Relaxed structures: I-4 ZnIn2Te4(001) on Pn-3m Cu2O(110)

2 cells of ZnIn2Te4(001) on 3 of Cu2O(110), with [100] along [1-10]; the film is strained by +3.4% and −2.5% in the plane and −0.1% along its normal. The learned potential PET-MAD placed the film on the substrate, for up to three pairs of terminations. DFT then relaxed up to 6 Å on each side of the interface, with the rest of the substrate held and the rest of the film rigid, and the same atoms of each slab alone.

The interface (96 Cu, 16 In, 48 O, 32 Te and 8 Zn atoms), relaxed in r2SCAN+rVV10:
200
Lattice="0 5.996 0 -12.7194 0 0 0 0 60.48" pbc="T T F"
Cu -10.902 3.002 7.017
Cu -6.662 3.002 7.017
Cu -2.422 3.002 7.017
O -10.474 0.005 7.699
O -6.235 0.005 7.699
O -1.995 0.005 7.699
O -12.67 3.002 7.669
O -8.43 3.002 7.669
O -4.191 3.002 7.669
Cu -9.356 1.411 7.827
Cu -5.117 1.411 7.827
Cu -0.877 1.411 7.827
Cu -9.355 4.595 7.832
Cu -5.115 4.595 7.832
Cu -0.875 4.595 7.832
Cu -11.576 0.005 9.146
Cu -7.337 0.005 9.146
Cu -3.097 0.005 9.146
Cu -11.796 2.997 9.332
Cu -7.556 2.997 9.332
Cu -3.316 2.997 9.332
O -12.669 0.005 10.646
O -8.429 0.005 10.646
O -4.189 0.005 10.646
Cu -9.479 1.518 10.689
Cu -5.24 1.518 10.689
Cu -1 1.518 10.689
O -10.566 3.004 10.712
O -6.327 3.004 10.712
O -2.087 3.004 10.712
Cu -9.476 4.486 10.683
Cu -5.236 4.486 10.683
Cu -0.996 4.486 10.683
Cu -11.659 0 12.168
Cu -7.42 0 12.168
Cu -3.18 0 12.168
Cu -11.659 2.998 12.168
Cu -7.42 2.998 12.168
Cu -3.18 2.998 12.168
O -10.6 0 13.667
O -6.36 0 13.667
O -2.12 0 13.667
Cu -9.54 1.499 13.667
Cu -5.3 1.499 13.667
Cu -1.06 1.499 13.667
O -8.48 2.998 13.667
O -4.24 2.998 13.667
O 0 2.998 13.667
Cu -9.54 4.497 13.667
Cu -5.3 4.497 13.667
Cu -1.06 4.497 13.667
Cu -11.659 0 15.166
Cu -7.42 0 15.166
Cu -3.18 0 15.166
Cu -11.659 2.998 15.166
Cu -7.42 2.998 15.166
Cu -3.18 2.998 15.166
O -8.48 0 16.665
O -4.24 0 16.665
O 0 0 16.665
Cu -9.54 1.499 16.665
Cu -5.3 1.499 16.665
Cu -1.06 1.499 16.665
O -10.6 2.998 16.665
O -6.36 2.998 16.665
O -2.12 2.998 16.665
Cu -9.54 4.497 16.665
Cu -5.3 4.497 16.665
Cu -1.06 4.497 16.665
Cu -11.659 0 18.163
Cu -7.42 0 18.163
Cu -3.18 0 18.163
Cu -11.659 2.998 18.163
Cu -7.42 2.998 18.163
Cu -3.18 2.998 18.163
O -10.6 0 19.663
O -6.36 0 19.663
O -2.12 0 19.663
Cu -9.54 1.499 19.663
Cu -5.3 1.499 19.663
Cu -1.06 1.499 19.663
O -8.48 2.998 19.663
O -4.24 2.998 19.663
O 0 2.998 19.663
Cu -9.54 4.497 19.663
Cu -5.3 4.497 19.663
Cu -1.06 4.497 19.663
Cu -11.659 0 21.162
Cu -7.42 0 21.162
Cu -3.18 0 21.162
Cu -11.659 2.998 21.162
Cu -7.42 2.998 21.162
Cu -3.18 2.998 21.162
O -8.48 0 22.66
O -4.24 0 22.66
O 0 0 22.66
Cu -9.54 1.499 22.66
Cu -5.3 1.499 22.66
Cu -1.06 1.499 22.66
O -10.6 2.998 22.66
O -6.36 2.998 22.66
O -2.12 2.998 22.66
Cu -9.54 4.497 22.66
Cu -5.3 4.497 22.66
Cu -1.06 4.497 22.66
Cu -11.659 0 24.16
Cu -7.42 0 24.16
Cu -3.18 0 24.16
Cu -11.659 2.998 24.16
Cu -7.42 2.998 24.16
Cu -3.18 2.998 24.16
O -2.108 0.005 25.632
O -6.338 0.051 25.634
Cu -1.054 1.503 25.634
Cu -5.284 1.554 25.648
O -8.498 2.944 25.637
O -0.001 3.003 25.641
Cu -9.576 4.433 25.643
Cu -1.056 4.5 25.641
Cu -5.27 4.554 25.62
Cu -9.561 1.445 25.658
O -4.222 3.05 25.654
O -10.625 5.943 25.661
Cu -7.382 3.004 27.098
Cu -7.46 5.995 27.089
Cu -3.112 0.09 27.168
Cu -11.732 2.919 27.191
Cu -3.135 3.064 27.153
Cu -11.72 5.935 27.156
Cu -5.146 4.643 28.329
Cu -9.733 1.341 28.447
Cu -5.166 1.638 28.432
Cu -9.677 4.314 28.386
O -8.664 5.86 28.447
Cu -1.073 1.513 28.546
O -6.23 3.13 28.519
O -2.116 3.034 28.636
Cu -1.072 4.513 28.6
O -0.028 5.991 28.634
O -4.133 0.156 28.68
O -10.739 2.836 28.725
Cu -2.778 0.19 30.112
Cu -12.138 2.798 30.116
Cu -8.798 5.651 30.42
In -6.886 3.896 30.46
Te -1.169 1.572 31.491
Te -10.664 4.39 31.604
Te -4.145 4.475 31.575
Te -7.639 1.434 31.76
In -12.263 0.021 33.206
Zn -2.658 2.984 33.184
Zn -9.196 2.995 33.31
In -5.759 5.977 33.321
Te -1.038 4.273 34.84
Te -10.802 1.704 34.943
Te -4.309 1.772 34.882
Te -7.408 4.248 34.853
In -9.051 5.986 36.33
In -2.691 5.986 36.33
Te -7.26 1.591 37.79
Te -0.9 1.591 37.79
Te -10.845 4.394 37.794
Te -4.485 4.394 37.794
In -9.049 2.993 39.442
In -2.69 2.993 39.442
Zn -12.23 5.992 39.413
Zn -5.871 5.992 39.413
Te -10.561 1.256 41.059
Te -4.202 1.256 41.059
Te -7.536 4.728 41.056
Te -1.176 4.728 41.056
In -12.231 2.988 42.514
In -5.871 2.988 42.514
Te -7.665 1.396 43.978
Te -1.306 1.396 43.978
Te -10.439 4.589 43.974
Te -4.08 4.589 43.974
Zn -9.05 2.994 45.597
Zn -2.691 2.994 45.597
In -12.229 5.991 45.626
In -5.87 5.991 45.626
Te -10.716 1.73 47.24
Te -4.356 1.73 47.24
Te -7.381 4.254 47.243
Te -1.022 4.254 47.243
In -9.051 5.986 48.698
In -2.691 5.986 48.698
Te -7.165 1.57 50.066
Te -0.904 1.709 50.137
Te -10.842 4.275 50.133
Te -4.578 4.42 50.076
Zn -12.235 5.985 51.65
In -8.796 3.034 51.773
In -2.954 2.951 51.782
Zn -5.872 0.004 51.873
In -12.229 2.982 52.918
Te -10.294 1.038 53.305
Te -1.432 4.928 53.314
Te -4.145 1.183 53.473
Te -7.612 4.816 53.458

The strained slab of I-4 ZnIn2Te4(001) alone (16 In, 32 Te and 8 Zn atoms), relaxed in r2SCAN+rVV10:
56
Lattice="0 5.996 0 -12.7194 0 0 0 0 38.4" pbc="T T F"
In -6.751 3.92 7.517
Te -4.063 4.606 8.938
Te -7.725 1.319 8.964
Te -0.58 2.059 9.011
Te -11.166 3.914 9.02
In -5.834 0.02 10.592
Zn -9.125 2.798 10.627
Zn -2.664 3.147 10.597
In -12.239 5.988 10.711
Te -4.265 1.735 12.21
Te -7.484 4.262 12.165
Te -1.024 4.29 12.342
Te -10.75 1.675 12.375
In -9.051 5.978 13.767
In -2.692 5.978 13.767
Te -7.26 1.583 15.228
Te -0.9 1.583 15.228
Te -10.846 4.386 15.231
Te -4.486 4.386 15.231
In -9.05 2.985 16.879
In -2.69 2.985 16.879
Zn -12.231 5.984 16.85
Zn -5.871 5.984 16.85
Te -10.562 1.247 18.496
Te -4.202 1.247 18.496
Te -7.536 4.72 18.493
Te -1.176 4.72 18.493
In -12.231 2.98 19.951
In -5.871 2.98 19.951
Te -7.666 1.388 21.415
Te -1.306 1.388 21.415
Te -10.44 4.581 21.412
Te -4.08 4.581 21.412
Zn -9.051 2.986 23.034
Zn -2.691 2.986 23.034
In -12.23 5.982 23.064
In -5.87 5.982 23.064
Te -10.716 1.722 24.677
Te -4.356 1.722 24.677
Te -7.382 4.245 24.68
Te -1.022 4.245 24.68
In -9.051 5.978 26.135
In -2.692 5.978 26.135
Te -7.165 1.562 27.503
Te -4.578 4.412 27.513
Te -0.905 1.7 27.574
Te -10.843 4.266 27.57
Zn -12.236 5.976 29.087
In -2.954 2.943 29.219
In -8.796 3.026 29.21
Zn -5.872 5.992 29.31
In -12.229 2.974 30.355
Te -10.295 1.03 30.742
Te -1.433 4.92 30.751
Te -4.146 1.174 30.911
Te -7.612 4.808 30.895
